Orthorhombic Tl4HFBr2 from first principles

Tl4HFBr2 was modelled from Cs2FI (P4/mbm; itself a randomly generated crystal) by replacing 50% of the F by H in an ordered pattern, then replacing I by Br, then replacing Cs by Tl.

The geometry is from PBE (Quantum ESPRESSO, 45 Ry cutoff) under symmetry constraints. Single-point runs followed with the hybrid PBE0@PBE (GPAW). Values from the machine-learned potential SevenNet-0 follow a separate relaxation.

Computing times, on virtual CPUs of a shared server
Method | k-points | One run
PBE (Quantum ESPRESSO) | 3×3×6 | not given
SCAN (GPAW) | 3×3×6 | 3.2 min on 4 CPUs
PBE0@PBE (GPAW) | 2×2×3 | 96 s on 2 CPUs
SevenNet-0 | n/a | under 1 s on 1 CPU
One run is the wall time to compute the 8-atom cell from scratch, at fixed geometry with those k-points, plus any analysis of its bands, orbitals and charges, which differs between methods.

A machine-learned potential finds that this structure, once disturbed, distorts and gains at least 51 meV per atom. Spin-orbit coupling is left out of the properties listed below, though the crystal holds Tl. The formation energy's elemental references include the Br2 molecule.

data_Tl4HFBr2
_symmetry_space_group_name_H-M 'Cmmm'
_symmetry_Int_Tables_number 65
_cell_length_a 10.914
_cell_length_b 11.158
_cell_length_c 3.781
_cell_angle_alpha 90
_cell_angle_beta 90
_cell_angle_gamma 90
loop_
_atom_site_label
_atom_site_fract_x
_atom_site_fract_y
_atom_site_fract_z
H1 0 0.5 0
F1 0 0 0
Br1 0.25 0.25 0
Tl1 0.3321 0 0.5
Tl2 0 0.1678 0.5

At 0 K, PBE finds it unstable, with imaginary vibration at the zone centre (down to 153i cm⁻¹).

Property | PBE | PBE0@PBE | SevenNet-0
Band gap (eV) | 1.14 | 2.29 | n/a
Formation energy (eV/atom) | −0.748 | n/a | −0.740
Volume per atom (Å³) | 28.78 | n/a | 28.73
Highest TO phonon at Γ (cm⁻¹) | 484 | n/a | 419

In PBE the gap is indirect; the conduction edge is mainly Tl p. Local-orbital PBEsol in the program SIESTA disagrees on the volume per atom, giving 25.59 Å³.